Relaxed structures from a DFT study of the 180° domain wall on (11-20) in wurtzite Al0.250Ga0.750N

They can include metastable forms and reference structures, such as a clean host or a free molecule. Learned potentials proposed many of the starting structures, and made any amorphous part.

The alloy with the wall at one place (30 Al, 90 Ga and 120 N atoms), relaxed in r2SCAN+rVV10:
240
Lattice="10.2602 0 -0.0004 0 10.9366 0.0005 -0.0011 2.7345 23.7814" pbc="T T T"
N 2.865 3.037 0.803
N 7.997 3.033 0.795
Ga 9.988 3.039 0.849
Al 2.281 4.801 0.834
Al 7.426 4.803 0.835
N 2.907 8.487 0.837
Ga 4.884 8.509 0.847
N 8.037 8.488 0.837
Ga 7.466 10.299 0.84
Ga 4.855 3.038 0.855
N 0.372 4.836 0.878
N 5.522 4.818 0.851
Ga 10.011 8.503 0.855
N 0.327 10.319 0.875
Ga 2.305 10.292 0.852
N 5.491 10.313 0.852
N 8.082 5.715 2.35
Ga 4.843 0.286 2.412
N 8.104 0.286 2.409
Al 9.994 0.277 2.404
N 0.336 2.056 2.393
Ga 2.28 2.099 2.385
N 5.464 2.116 2.434
Ga 7.411 2.1 2.378
N 2.902 5.722 2.352
Ga 4.838 5.735 2.392
Al 9.974 5.739 2.381
N 0.332 7.515 2.404
Ga 7.424 7.546 2.393
Ga 2.276 7.556 2.396
N 5.483 7.557 2.408
N 2.905 11.199 2.442
N 0.326 4.855 3.935
N 0.388 10.317 3.942
N 2.957 3.012 3.966
Al 4.85 3.006 3.98
N 8.039 3.013 3.97
Ga 9.977 3.012 3.967
Ga 2.28 4.83 3.97
N 5.461 4.789 3.974
Ga 7.412 4.842 3.968
N 2.896 8.51 3.981
Ga 4.849 8.486 3.99
N 8.029 8.451 4.01
Ga 9.98 8.484 3.975
Al 2.289 10.301 3.983
N 5.471 10.324 4.015
Ga 7.414 10.296 3.978
N 0.362 2.105 5.546
N 5.433 2.077 5.519
N 2.941 11.187 5.524
Ga 9.991 11.212 5.545
Ga 2.306 2.099 5.551
Ga 7.392 2.105 5.55
N 2.904 5.724 5.582
Ga 4.856 5.737 5.554
Ga 9.969 5.742 5.551
N 8.011 5.764 5.58
N 0.346 7.572 5.56
Ga 2.285 7.564 5.565
N 5.522 7.562 5.559
Al 7.419 7.559 5.556
Al 4.843 11.218 5.55
N 8.051 11.221 5.556
Ga 4.849 3.013 7.128
Ga 9.978 3.013 7.129
N 2.898 3.058 7.141
N 8.024 3.057 7.123
N 0.396 4.832 7.128
Al 2.287 4.842 7.134
N 5.528 4.834 7.137
Al 7.418 4.843 7.123
Ga 4.85 8.483 7.134
N 8.028 8.457 7.096
Ga 9.98 8.483 7.147
Ga 2.284 10.299 7.131
N 5.464 10.328 7.093
Ga 7.416 10.299 7.136
N 2.901 8.457 7.174
N 0.332 10.327 7.164
N 0.32 2.059 8.708
Ga 2.271 2.103 8.714
N 5.479 2.097 8.714
Ga 7.424 2.094 8.703
N 8.037 5.731 8.664
N 2.88 5.758 8.678
Ga 4.837 5.751 8.702
Ga 9.988 5.75 8.706
N 0.402 7.57 8.722
Al 2.299 7.561 8.72
N 5.459 7.592 8.748
Ga 7.406 7.566 8.702
N 2.922 11.217 8.712
Ga 4.859 11.204 8.713
N 8.068 11.189 8.743
Al 9.971 11.211 8.708
N 0.348 10.31 10.239
N 2.889 2.991 10.333
Ga 4.832 3.01 10.302
N 8.053 3.015 10.287
Ga 9.986 3.016 10.296
Ga 2.272 4.831 10.294
N 5.48 4.829 10.285
Ga 7.42 4.836 10.278
N 0.331 4.856 10.326
N 2.951 8.465 10.258
Al 4.847 8.488 10.291
N 8.042 8.523 10.272
Ga 9.983 8.481 10.3
Ga 2.285 10.294 10.296
N 5.515 10.253 10.292
Al 7.415 10.296 10.284
N 0.39 2.074 11.833
Ga 7.438 2.061 11.833
Ga 4.871 5.78 11.838
N 8.086 5.773 11.819
Al 9.994 5.789 11.843
Ga 2.31 7.564 11.849
N 5.449 7.594 11.816
Ga 7.43 7.559 11.827
Ga 4.865 11.213 11.849
N 8.025 11.187 11.81
Ga 10.006 11.221 11.824
Al 2.295 2.055 11.853
N 5.466 2.078 11.854
N 2.901 5.759 11.853
N 0.321 7.557 11.888
N 2.874 11.219 11.887
Ga 0.428 3.037 13.515
N 2.413 2.991 13.486
Ga 5.552 3.025 13.543
N 7.528 3.017 13.514
Ga 2.982 4.806 13.539
N 4.954 4.826 13.52
Ga 8.128 4.819 13.514
N 10.116 4.853 13.475
Al 0.452 8.501 13.516
Ga 5.52 8.505 13.535
N 7.487 8.481 13.529
N 10.088 10.248 13.503
Al 2.992 10.277 13.524
Ga 8.109 10.275 13.525
N 2.37 8.515 13.562
N 4.901 10.312 13.578
N 10.094 7.588 15.036
N 2.39 11.201 15.043
Ga 3.027 2.091 15.069
N 4.975 2.072 15.122
Ga 8.124 2.093 15.087
N 10.066 2.094 15.072
Ga 5.559 5.746 15.088
N 7.5 5.749 15.077
Ga 0.463 5.757 15.061
N 2.412 5.769 15.119
Al 2.99 7.568 15.07
N 4.878 7.56 15.087
Ga 8.152 7.565 15.077
Ga 0.451 11.207 15.054
Al 5.559 11.217 15.081
N 7.449 11.211 15.077
N 2.402 3.051 16.646
N 10.07 4.84 16.643
N 2.39 8.46 16.627
Ga 3.025 10.295 16.642
N 10.061 10.306 16.641
Ga 0.456 3.013 16.654
Al 5.558 3.002 16.662
N 7.453 3.014 16.669
Al 3.015 4.837 16.655
N 4.914 4.781 16.66
Ga 8.13 4.833 16.667
N 7.525 8.446 16.693
Ga 0.439 8.48 16.656
Ga 5.573 8.486 16.653
N 4.983 10.343 16.657
Ga 8.116 10.297 16.665
Ga 3.024 2.101 18.227
N 10.064 2.095 18.228
N 2.392 5.721 18.201
Ga 5.574 5.738 18.224
Ga 0.443 5.757 18.229
N 7.526 5.792 18.247
Ga 2.995 7.566 18.241
N 4.936 7.568 18.232
Al 8.143 7.577 18.248
Ga 0.431 11.201 18.234
N 2.375 11.208 18.223
Al 5.576 11.214 18.224
N 4.98 13.008 18.201
Ga 8.118 13.026 18.244
N 10.047 7.592 18.265
N 7.474 11.187 18.274
Ga 0.435 3.006 19.815
N 2.379 3.006 19.815
Ga 5.581 3.002 19.801
Ga 3.007 4.839 19.818
N 4.952 4.83 19.812
Ga 8.136 4.836 19.827
N 10.083 4.84 19.813
Al 0.43 8.484 19.806
Ga 5.585 8.487 19.804
N 7.538 8.501 19.787
Ga 3.008 10.286 19.808
N 4.955 10.324 19.766
Al 8.133 10.299 19.806
N 10.034 10.257 19.804
N 7.526 2.994 19.855
N 2.333 8.453 19.851
N 7.543 11.237 21.348
N 7.509 5.741 21.432
Ga 0.462 5.758 21.396
N 2.408 5.77 21.427
Ga 5.569 5.758 21.399
Al 2.994 7.563 21.398
N 4.889 7.575 21.376
Ga 8.15 7.567 21.391
N 10.091 7.587 21.354
Ga 0.425 11.211 21.378
N 2.364 11.216 21.386
Ga 5.592 11.216 21.375
Ga 3.004 13.04 21.413
N 4.939 13.031 21.391
Al 8.131 13.036 21.404
N 10.019 13.028 21.393
Ga 0.4 3.041 22.945
Ga 5.56 3.049 22.938
N 7.545 3.048 22.916
N 4.895 4.829 22.943
Al 8.125 4.821 22.947
N 10.027 4.84 22.932
Ga 0.433 8.493 22.943
Ga 5.551 8.493 22.937
Ga 2.981 10.259 22.938
N 4.96 10.299 22.937
Ga 8.115 10.276 22.928
N 2.38 3.075 22.957
Al 2.992 4.831 22.951
N 2.421 8.432 22.957
N 7.534 8.464 22.975
N 10.092 10.292 22.951

The alloy with the wall at one place (30 Al, 90 Ga and 120 N atoms), relaxed in r2SCAN+rVV10:
240
Lattice="10.2602 0 0 0 10.9366 0.0005 -0.0003 2.7344 23.7813" pbc="T T T"
N 2.877 3.002 0.789
Ga 4.857 3.019 0.843
N 8.018 3.002 0.843
Ga 9.998 3.04 0.846
Ga 2.292 4.813 0.837
N 5.455 4.825 0.834
Ga 7.434 4.81 0.847
N 0.311 4.851 0.792
Ga 4.856 8.516 0.845
Al 10.012 8.49 0.838
N 0.382 10.24 0.838
Al 2.294 10.274 0.833
Ga 7.441 10.275 0.845
N 2.874 8.501 0.86
N 8.103 8.492 0.862
N 5.466 10.321 0.875
N 2.945 11.194 2.345
Al 4.836 0.281 2.391
N 8.05 0.279 2.406
N 0.361 2.092 2.395
Ga 2.299 2.091 2.382
N 5.432 2.072 2.431
Ga 7.385 2.091 2.405
Ga 4.82 5.741 2.395
N 8.054 5.743 2.408
N 2.87 5.771 2.419
Ga 9.994 5.757 2.385
N 0.383 7.586 2.364
Al 2.275 7.566 2.377
N 5.482 7.558 2.39
Ga 7.418 7.564 2.399
Ga 9.987 11.206 2.376
N 2.895 8.445 3.935
Al 4.836 2.999 3.971
N 8.04 3.009 3.989
Ga 9.983 3.014 3.975
N 2.94 3.053 3.958
N 0.397 4.836 3.968
Al 2.292 4.832 3.965
N 5.452 4.781 3.966
Ga 7.397 4.836 3.989
Ga 4.845 8.486 3.973
N 8.025 8.458 4.013
Ga 9.977 8.477 3.967
N 0.356 10.304 3.969
Ga 2.301 10.296 3.955
N 5.435 10.342 3.961
Ga 7.392 10.293 3.983
Ga 2.301 2.098 5.539
N 5.435 2.075 5.507
N 2.894 5.725 5.515
Ga 4.843 5.744 5.54
Ga 9.974 5.749 5.542
Ga 2.27 7.562 5.549
N 5.527 7.566 5.543
N 2.964 11.202 5.543
Al 4.861 11.211 5.538
N 0.353 2.088 5.553
Ga 7.391 2.088 5.565
N 8.022 5.787 5.563
N 0.323 7.591 5.585
Al 7.426 7.579 5.569
N 8.02 11.19 5.585
Ga 9.967 11.201 5.55
N 2.914 3.01 7.134
Ga 4.854 3 7.119
Ga 9.964 3.006 7.128
N 0.335 4.831 7.126
Ga 2.281 4.839 7.132
N 5.465 4.836 7.129
Ga 7.41 4.834 7.144
Ga 4.851 8.489 7.113
N 8.058 8.502 7.107
Al 9.966 8.48 7.128
N 0.329 10.257 7.126
Ga 2.277 10.291 7.117
N 5.514 10.321 7.075
Al 7.415 10.293 7.126
N 8.015 2.988 7.167
N 2.904 8.448 7.162
N 0.345 2.087 8.711
Ga 2.281 2.103 8.725
N 5.53 2.096 8.704
Al 7.417 2.097 8.723
N 8.038 5.734 8.749
N 2.878 5.774 8.741
Ga 4.826 5.752 8.716
Ga 9.976 5.76 8.71
N 0.371 7.589 8.662
Al 2.269 7.561 8.713
N 5.48 7.57 8.699
Ga 7.417 7.566 8.71
N 2.924 11.216 8.699
Ga 4.863 11.217 8.686
N 8.002 11.234 8.666
Ga 9.952 11.209 8.699
N 8.012 3.043 10.235
Ga 7.436 10.27 10.248
Ga 4.876 3.043 10.252
Ga 9.998 3.046 10.263
N 2.896 3.078 10.268
N 0.389 4.834 10.252
Al 2.291 4.834 10.263
N 5.522 4.832 10.254
Al 7.425 4.815 10.267
N 2.85 8.433 10.266
Ga 4.841 8.495 10.255
N 8.027 8.461 10.297
Ga 10.007 8.49 10.257
N 0.322 10.3 10.262
Ga 2.301 10.263 10.25
N 5.458 10.289 10.258
Ga 2.962 2.095 11.948
N 4.933 2.103 11.947
Ga 8.105 2.092 11.936
N 2.418 5.767 11.9
Ga 5.563 5.777 11.947
N 7.557 5.771 11.892
Al 2.982 7.539 11.931
Al 8.147 7.534 11.932
N 4.885 7.555 11.947
N 2.379 11.221 11.931
Ga 5.536 11.238 11.947
N 7.514 11.222 11.937
N 10.086 2.124 11.974
Ga 0.431 5.769 11.951
N 10.056 7.568 11.976
Ga 0.405 11.244 11.951
N 7.515 8.449 13.445
Al 0.444 3.013 13.499
N 2.339 3 13.541
Ga 5.556 3.019 13.512
N 7.489 3.017 13.502
Ga 3.007 4.829 13.478
Ga 8.138 4.839 13.48
N 10.084 4.786 13.494
N 4.953 4.856 13.527
Al 0.446 8.474 13.48
N 2.338 8.456 13.451
Ga 5.578 8.469 13.487
Ga 2.993 10.287 13.493
N 4.934 10.289 13.508
Ga 8.143 10.282 13.491
N 10.088 10.25 13.499
N 10.078 2.119 15.04
N 10.089 7.587 15.03
Al 2.999 2.101 15.075
N 4.899 2.118 15.111
Ga 8.134 2.092 15.081
Ga 0.442 5.747 15.067
N 2.379 5.743 15.068
Al 5.567 5.741 15.075
N 7.462 5.751 15.063
N 4.961 7.525 15.073
Ga 3.007 7.571 15.063
Ga 8.137 7.57 15.069
Ga 0.438 11.214 15.075
N 2.389 11.248 15.08
Ga 5.569 11.225 15.085
N 7.522 11.182 15.105
Ga 0.448 3.011 16.646
N 2.393 2.993 16.622
Al 5.553 3.014 16.643
Ga 3.022 4.834 16.649
N 4.979 4.814 16.611
Ga 8.115 4.837 16.645
N 10.061 4.836 16.647
Ga 0.43 8.479 16.648
N 7.451 3.01 16.653
N 2.381 8.46 16.675
Ga 5.582 8.468 16.651
N 7.541 8.496 16.681
Ga 3.001 10.3 16.659
N 4.941 10.292 16.657
Al 8.13 10.293 16.655
N 10.027 10.309 16.656
Ga 3.002 2.098 18.234
N 4.953 2.125 18.194
Ga 8.134 2.097 18.226
Ga 0.441 5.747 18.232
Ga 5.569 5.746 18.218
N 2.393 5.79 18.227
N 7.52 5.792 18.232
Al 3 7.577 18.225
N 4.891 7.567 18.225
Al 8.131 7.575 18.226
N 10.023 7.566 18.233
Ga 0.44 11.218 18.236
Ga 5.566 11.219 18.238
N 7.516 11.193 18.193
N 10.086 2.125 18.258
N 2.391 11.191 18.271
Al 0.425 3.008 19.813
N 2.32 3.012 19.809
Ga 5.581 3.003 19.803
N 7.526 2.989 19.841
Ga 2.995 4.832 19.808
N 4.941 4.826 19.801
Ga 8.146 4.831 19.802
N 10.095 4.799 19.815
Ga 0.452 8.479 19.804
N 2.409 8.498 19.764
Ga 5.561 8.489 19.798
N 7.511 8.459 19.771
Al 3.01 10.295 19.809
N 4.914 10.329 19.847
Ga 8.122 10.301 19.804
N 10.061 10.301 19.817
N 2.376 11.201 21.342
Ga 0.452 5.747 21.401
N 2.392 5.724 21.427
Ga 5.566 5.747 21.39
N 7.503 5.75 21.386
Ga 2.997 7.565 21.381
N 4.932 7.568 21.384
Ga 8.149 7.57 21.384
N 10.095 7.587 21.421
Ga 0.439 11.219 21.397
Al 5.568 11.217 21.387
N 7.468 11.255 21.382
Ga 3.002 13.033 21.388
N 4.942 12.987 21.374
Al 8.135 13.024 21.385
N 10.033 13.045 21.351
Ga 0.426 3.014 22.936
Ga 5.541 3.016 22.931
N 7.522 2.979 22.909
Al 2.996 4.795 22.943
N 4.904 4.807 22.929
Ga 8.107 4.789 22.936
Al 0.433 8.517 22.941
N 2.338 8.502 22.925
Ga 5.54 8.522 22.934
N 7.512 8.498 22.941
Ga 2.971 10.296 22.935
N 4.953 10.335 22.916
Ga 8.126 10.297 22.936
N 2.416 3.022 22.981
N 10.076 4.813 22.952
N 10.114 10.285 22.981

The alloy with the wall at one place (30 Al, 90 Ga and 120 N atoms), relaxed in r2SCAN+rVV10:
240
Lattice="10.2602 0 0 0 10.9366 0 -0.0003 2.7354 23.7812" pbc="T T T"
N 2.878 3.001 0.786
Ga 4.858 3.018 0.841
N 8.019 3.001 0.841
Ga 9.999 3.038 0.844
Ga 2.293 4.812 0.835
N 5.456 4.824 0.831
Ga 7.435 4.809 0.844
N 0.311 4.85 0.791
Ga 4.857 8.515 0.843
Al 10.013 8.489 0.836
N 0.383 10.239 0.836
Al 2.295 10.273 0.831
Ga 7.442 10.274 0.843
N 2.875 8.5 0.858
N 8.104 8.491 0.859
N 5.467 10.32 0.872
N 2.946 11.193 2.342
Al 4.837 0.28 2.388
N 8.051 0.278 2.403
N 0.362 2.092 2.394
Ga 2.3 2.09 2.379
N 5.433 2.071 2.428
Ga 7.386 2.091 2.403
Ga 4.821 5.74 2.392
N 8.055 5.743 2.405
N 2.87 5.77 2.417
Ga 9.995 5.756 2.384
N 0.384 7.585 2.361
Al 2.276 7.565 2.376
N 5.483 7.557 2.388
Ga 7.419 7.563 2.396
Ga 9.988 11.205 2.373
N 2.896 8.445 3.934
Al 4.837 2.998 3.968
N 8.041 3.009 3.986
Ga 9.984 3.013 3.976
N 2.941 3.053 3.956
N 0.398 4.836 3.968
Al 2.293 4.832 3.964
N 5.453 4.78 3.964
Ga 7.398 4.836 3.986
Ga 4.846 8.485 3.972
N 8.025 8.458 4.01
Ga 9.979 8.476 3.965
N 0.357 10.303 3.967
Ga 2.303 10.295 3.953
N 5.436 10.341 3.957
Ga 7.394 10.293 3.982
Ga 2.3 2.096 5.534
N 5.436 2.075 5.503
N 2.894 5.724 5.513
Ga 4.842 5.746 5.534
Ga 9.973 5.75 5.54
Ga 2.27 7.561 5.546
N 5.527 7.566 5.542
N 2.966 11.201 5.54
Al 4.862 11.212 5.532
Ga 9.967 11.203 5.546
N 0.353 2.089 5.555
Ga 7.391 2.087 5.561
N 8.022 5.786 5.56
N 0.324 7.592 5.583
Al 7.425 7.577 5.563
N 8.021 11.188 5.585
N 2.918 3.016 7.128
Ga 4.851 3.003 7.118
Ga 9.963 3.008 7.137
N 0.34 4.826 7.125
Ga 2.28 4.839 7.136
N 5.467 4.831 7.124
Ga 7.406 4.83 7.143
Ga 4.849 8.49 7.118
N 8.065 8.508 7.098
Al 9.966 8.482 7.129
N 0.337 10.253 7.12
Ga 2.28 10.286 7.119
N 5.522 10.313 7.066
Al 7.417 10.292 7.133
N 8.02 2.993 7.162
N 2.908 8.45 7.161
N 0.357 7.582 8.639
N 0.338 2.09 8.698
Ga 2.31 2.08 8.69
N 5.525 2.089 8.668
Al 7.426 2.075 8.691
N 8.018 5.737 8.719
N 2.857 5.777 8.722
Ga 4.846 5.778 8.677
Ga 9.996 5.777 8.679
Al 2.273 7.543 8.686
N 5.477 7.569 8.678
Ga 7.447 7.551 8.671
N 2.919 11.215 8.674
Ga 4.895 11.23 8.653
N 7.994 11.233 8.653
Ga 9.986 11.231 8.664
N 7.553 3.043 10.314
N 2.399 8.433 10.349
Ga 0.419 3.048 10.383
Ga 5.56 3.044 10.357
N 2.394 3.076 10.359
Al 2.993 4.833 10.354
N 4.899 4.826 10.367
Al 8.13 4.814 10.356
N 10.032 4.836 10.374
Ga 0.411 8.491 10.366
Ga 5.546 8.489 10.378
N 7.528 8.458 10.391
Ga 2.984 10.254 10.356
N 4.958 10.294 10.35
Ga 8.096 10.276 10.354
N 10.07 10.296 10.353
Ga 2.997 2.111 11.912
N 4.937 2.105 11.918
Ga 8.147 2.112 11.9
Ga 0.449 5.752 11.918
N 2.397 5.764 11.877
Ga 5.577 5.753 11.912
N 7.53 5.765 11.867
Al 2.986 7.556 11.9
N 4.873 7.559 11.92
Al 8.144 7.551 11.903
N 10.036 7.576 11.95
Ga 0.439 11.217 11.915
N 2.375 11.217 11.905
Ga 5.571 11.22 11.914
N 7.509 11.226 11.92
N 10.091 2.116 11.965
N 2.339 8.45 13.447
N 7.516 8.445 13.445
Al 0.449 3.009 13.507
N 2.349 2.99 13.533
Ga 5.561 3.016 13.513
N 7.499 3.009 13.492
Ga 3.006 4.827 13.48
Ga 8.137 4.839 13.481
N 10.09 4.788 13.492
N 4.957 4.857 13.523
Al 0.438 8.47 13.482
Ga 5.571 8.464 13.491
Ga 2.995 10.288 13.494
N 4.941 10.295 13.5
Ga 8.145 10.284 13.495
N 10.095 10.253 13.493
N 10.081 2.115 15.041
N 10.087 7.583 15.028
Al 3.002 2.099 15.069
N 4.902 2.115 15.107
Ga 8.136 2.092 15.075
Ga 0.44 5.743 15.064
N 2.378 5.741 15.066
Al 5.566 5.738 15.07
N 7.462 5.749 15.06
N 4.959 7.523 15.072
Ga 3.004 7.57 15.059
Ga 8.136 7.569 15.066
Ga 0.44 11.21 15.07
N 2.391 11.247 15.077
Ga 5.571 11.221 15.079
N 7.524 11.181 15.104
Ga 0.45 3.009 16.647
N 2.396 2.991 16.618
Al 5.555 3.013 16.64
Ga 3.024 4.832 16.647
N 4.98 4.812 16.609
Ga 8.116 4.835 16.643
N 10.062 4.834 16.647
Ga 0.43 8.477 16.646
Ga 5.582 8.467 16.649
N 7.453 3.008 16.65
N 2.381 8.458 16.673
N 7.542 8.494 16.68
Ga 3.003 10.297 16.657
N 4.943 10.291 16.655
Al 8.132 10.291 16.654
N 10.029 10.308 16.653
Ga 3.003 2.096 18.231
N 4.955 2.124 18.19
Ga 8.135 2.095 18.223
Ga 0.442 5.745 18.231
Ga 5.57 5.745 18.215
N 2.395 5.789 18.224
N 7.521 5.79 18.229
Al 3.001 7.575 18.223
N 4.891 7.565 18.223
Al 8.132 7.574 18.224
N 10.023 7.564 18.231
Ga 0.441 11.216 18.234
Ga 5.568 11.217 18.235
N 7.517 11.191 18.191
N 10.087 2.123 18.257
N 2.393 11.189 18.268
Al 0.427 3.006 19.811
N 2.322 3.01 19.806
Ga 5.582 3.001 19.8
N 7.527 2.987 19.839
Ga 2.996 4.831 19.806
N 4.942 4.825 19.798
Ga 8.147 4.83 19.799
N 10.097 4.797 19.813
Ga 0.452 8.478 19.802
N 2.41 8.497 19.762
Ga 5.562 8.487 19.795
N 7.512 8.458 19.769
Al 3.011 10.294 19.806
N 4.915 10.327 19.844
Ga 8.123 10.299 19.802
N 10.062 10.299 19.815
N 2.377 11.199 21.339
N 10.034 13.044 21.349
Ga 0.453 5.746 21.399
N 2.393 5.723 21.425
Ga 5.567 5.745 21.387
N 7.504 5.748 21.384
Ga 2.998 7.563 21.379
N 4.933 7.567 21.381
Ga 8.15 7.568 21.381
N 10.096 7.585 21.419
Ga 0.44 11.217 21.395
Al 5.569 11.216 21.384
N 7.469 11.254 21.38
Ga 3.003 13.032 21.386
N 4.943 12.986 21.372
Al 8.136 13.023 21.383
Ga 0.427 3.013 22.933
Ga 5.542 3.014 22.928
N 7.522 2.978 22.906
Al 2.997 4.793 22.941
N 4.904 4.806 22.926
Ga 8.108 4.788 22.933
Al 0.434 8.515 22.939
N 2.339 8.501 22.923
Ga 5.54 8.521 22.931
N 7.513 8.497 22.938
Ga 2.971 10.295 22.933
N 4.954 10.334 22.914
Ga 8.127 10.296 22.933
N 2.417 3.021 22.978
N 10.078 4.812 22.95
N 10.115 10.284 22.979

The alloy with the wall at one place (30 Al, 90 Ga and 120 N atoms), relaxed in r2SCAN+rVV10:
240
Lattice="10.2602 0 0 0 10.9366 0 -0.0003 2.7354 23.7812" pbc="T T T"
N 2.884 3.002 0.793
Ga 4.864 3.02 0.847
N 8.025 3.002 0.847
Ga 10.005 3.04 0.85
Ga 2.299 4.813 0.842
N 5.462 4.825 0.838
N 0.317 4.851 0.796
Ga 4.863 8.516 0.849
Al 10.019 8.49 0.843
N 0.389 10.24 0.842
Al 2.3 10.274 0.838
Ga 7.448 10.275 0.849
Ga 7.441 4.81 0.851
N 2.881 8.502 0.865
N 8.11 8.492 0.866
N 5.473 10.321 0.879
N 2.952 11.194 2.349
Al 4.843 0.281 2.394
N 8.057 0.279 2.41
N 0.368 2.092 2.4
Ga 2.306 2.091 2.386
N 5.439 2.072 2.434
Ga 7.392 2.092 2.409
Ga 4.827 5.741 2.398
N 8.061 5.744 2.412
N 2.877 5.771 2.424
Ga 10.001 5.757 2.39
N 0.39 7.586 2.368
Al 2.282 7.566 2.382
N 5.489 7.558 2.393
Ga 7.425 7.564 2.403
Ga 9.994 11.206 2.38
N 2.902 8.445 3.94
Al 4.843 2.999 3.975
N 8.047 3.009 3.991
Ga 9.99 3.014 3.98
N 2.947 3.053 3.963
N 0.404 4.837 3.973
Al 2.299 4.833 3.97
N 5.46 4.781 3.97
Ga 7.404 4.837 3.992
Ga 4.852 8.486 3.976
N 8.032 8.458 4.017
Ga 9.985 8.477 3.972
N 0.363 10.304 3.974
Ga 2.308 10.296 3.96
N 5.442 10.342 3.964
Ga 7.399 10.293 3.987
Ga 2.307 2.098 5.542
N 5.442 2.075 5.509
N 2.902 5.725 5.519
Ga 4.851 5.745 5.543
Ga 9.981 5.75 5.547
N 5.535 7.566 5.545
N 2.971 11.202 5.548
Al 4.868 11.211 5.54
N 0.36 2.088 5.558
Ga 7.397 2.088 5.566
N 8.03 5.787 5.566
N 0.331 7.592 5.59
Ga 2.278 7.563 5.554
Al 7.434 7.578 5.573
N 8.027 11.189 5.59
Ga 9.974 11.202 5.555
N 2.92 3.011 7.139
Ga 4.861 2.998 7.124
Ga 9.973 3.005 7.136
N 0.343 4.831 7.131
Ga 2.289 4.841 7.138
N 5.473 4.834 7.132
Ga 7.419 4.836 7.148
Ga 4.86 8.487 7.117
N 8.067 8.503 7.111
Al 9.977 8.478 7.136
N 0.337 10.257 7.131
Ga 2.285 10.292 7.125
N 5.522 10.32 7.077
Al 7.423 10.293 7.134
N 8.023 2.989 7.166
N 2.913 8.449 7.168
N 0.344 2.093 8.722
Ga 2.284 2.103 8.722
N 5.53 2.1 8.709
Al 7.422 2.097 8.713
Ga 4.841 5.749 8.714
N 2.883 5.77 8.748
Ga 9.991 5.758 8.713
N 0.377 7.595 8.673
Al 2.281 7.564 8.715
N 5.484 7.575 8.701
Ga 7.428 7.57 8.709
N 2.926 11.211 8.708
Ga 4.871 11.214 8.683
N 8.004 11.229 8.675
Ga 9.96 11.206 8.7
N 8.043 5.73 8.753
N 8.021 3.041 10.247
Ga 4.855 3.023 10.282
Ga 9.971 3.027 10.303
N 2.91 3.073 10.295
N 0.407 4.835 10.286
N 5.537 4.833 10.285
Al 7.425 4.834 10.296
Al 2.293 4.853 10.297
N 2.879 8.431 10.294
Ga 4.829 8.472 10.29
N 8.046 8.459 10.324
Ga 9.986 8.473 10.296
N 0.347 10.301 10.283
Ga 2.284 10.282 10.288
N 5.478 10.289 10.276
Ga 7.418 10.29 10.288
Ga 2.306 2.097 11.849
N 5.461 2.099 11.849
Ga 7.436 2.086 11.826
N 2.886 5.773 11.819
Ga 4.876 5.766 11.836
N 8.024 5.766 11.81
Ga 10.011 5.771 11.839
Al 2.288 7.537 11.845
Al 7.426 7.53 11.834
N 5.519 7.554 11.826
N 2.898 11.224 11.845
Ga 4.87 11.234 11.835
N 8.044 11.222 11.846
Ga 10.018 11.244 11.849
N 0.323 2.126 11.889
N 0.379 7.572 11.87
Al 0.442 3.034 13.531
Ga 5.531 3.037 13.544
N 7.501 3.014 13.523
Ga 2.974 4.813 13.518
Ga 8.108 4.816 13.514
N 10.088 4.786 13.511
N 4.949 4.853 13.546
Al 0.455 8.495 13.511
N 2.37 8.465 13.494
Ga 5.567 8.489 13.524
N 7.543 8.452 13.475
N 10.115 10.249 13.516
Ga 2.976 10.275 13.538
N 4.952 10.288 13.527
Ga 8.131 10.26 13.53
N 2.357 3.004 13.574
N 10.08 2.116 15.044
N 10.093 7.586 15.031
Al 3.008 2.1 15.081
N 4.901 2.112 15.119
Ga 8.142 2.09 15.077
Ga 0.44 5.75 15.06
Al 5.571 5.741 15.069
N 2.373 5.752 15.082
N 7.459 5.756 15.07
N 4.964 7.521 15.078
Ga 3.018 7.569 15.074
Ga 8.149 7.567 15.07
Ga 0.444 11.218 15.072
Ga 5.579 11.227 15.081
N 7.526 11.186 15.114
N 2.39 11.256 15.094
N 2.399 2.994 16.629
Al 5.56 3.015 16.648
N 4.984 4.815 16.613
N 10.065 4.838 16.649
Ga 0.453 3.013 16.651
N 7.457 3.008 16.656
Ga 3.027 4.833 16.657
Ga 8.12 4.835 16.651
Ga 0.437 8.481 16.653
N 2.387 8.461 16.685
Ga 5.592 8.47 16.657
N 7.549 8.495 16.686
Ga 3.01 10.299 16.67
N 4.949 10.293 16.659
Al 8.138 10.292 16.662
N 10.034 10.311 16.658
Ga 3.008 2.099 18.24
N 4.96 2.125 18.197
Ga 8.14 2.098 18.229
Ga 0.446 5.747 18.234
Ga 5.575 5.746 18.22
N 2.399 5.791 18.233
N 7.526 5.792 18.235
Al 3.006 7.577 18.232
N 4.897 7.567 18.228
Al 8.137 7.575 18.23
N 10.029 7.566 18.236
Ga 0.446 11.218 18.239
Ga 5.573 11.218 18.241
N 7.523 11.193 18.197
N 10.092 2.125 18.262
N 2.397 11.192 18.277
Al 0.431 3.008 19.817
N 2.326 3.012 19.814
Ga 5.588 3.003 19.807
N 7.533 2.989 19.845
Ga 3.001 4.833 19.814
N 4.947 4.826 19.804
Ga 8.152 4.832 19.806
N 10.102 4.799 19.818
Ga 0.458 8.479 19.808
N 2.415 8.499 19.771
Ga 5.567 8.489 19.802
N 7.518 8.459 19.776
Al 3.017 10.296 19.815
Ga 8.129 10.301 19.809
N 10.067 10.301 19.821
N 4.921 10.329 19.85
N 2.383 11.201 21.347
Ga 0.458 5.747 21.405
N 2.398 5.725 21.432
Ga 5.573 5.747 21.393
N 7.509 5.75 21.39
Ga 3.003 7.565 21.387
N 4.939 7.568 21.387
Ga 8.155 7.57 21.388
N 10.102 7.587 21.425
Ga 0.445 11.219 21.401
Al 5.574 11.217 21.39
N 7.475 11.255 21.386
Ga 3.008 13.034 21.394
N 4.948 12.987 21.378
Al 8.142 13.024 21.389
N 10.039 13.045 21.355
Ga 0.432 3.014 22.94
Ga 5.548 3.016 22.935
N 7.528 2.979 22.913
Al 3.003 4.795 22.948
N 4.91 4.807 22.932
Ga 8.114 4.79 22.939
Al 0.44 8.517 22.946
N 2.345 8.502 22.93
Ga 5.546 8.522 22.938
N 7.519 8.498 22.945
Ga 2.977 10.296 22.94
N 4.96 10.335 22.92
Ga 8.133 10.297 22.94
N 2.423 3.022 22.986
N 10.083 4.813 22.956
N 10.121 10.285 22.985
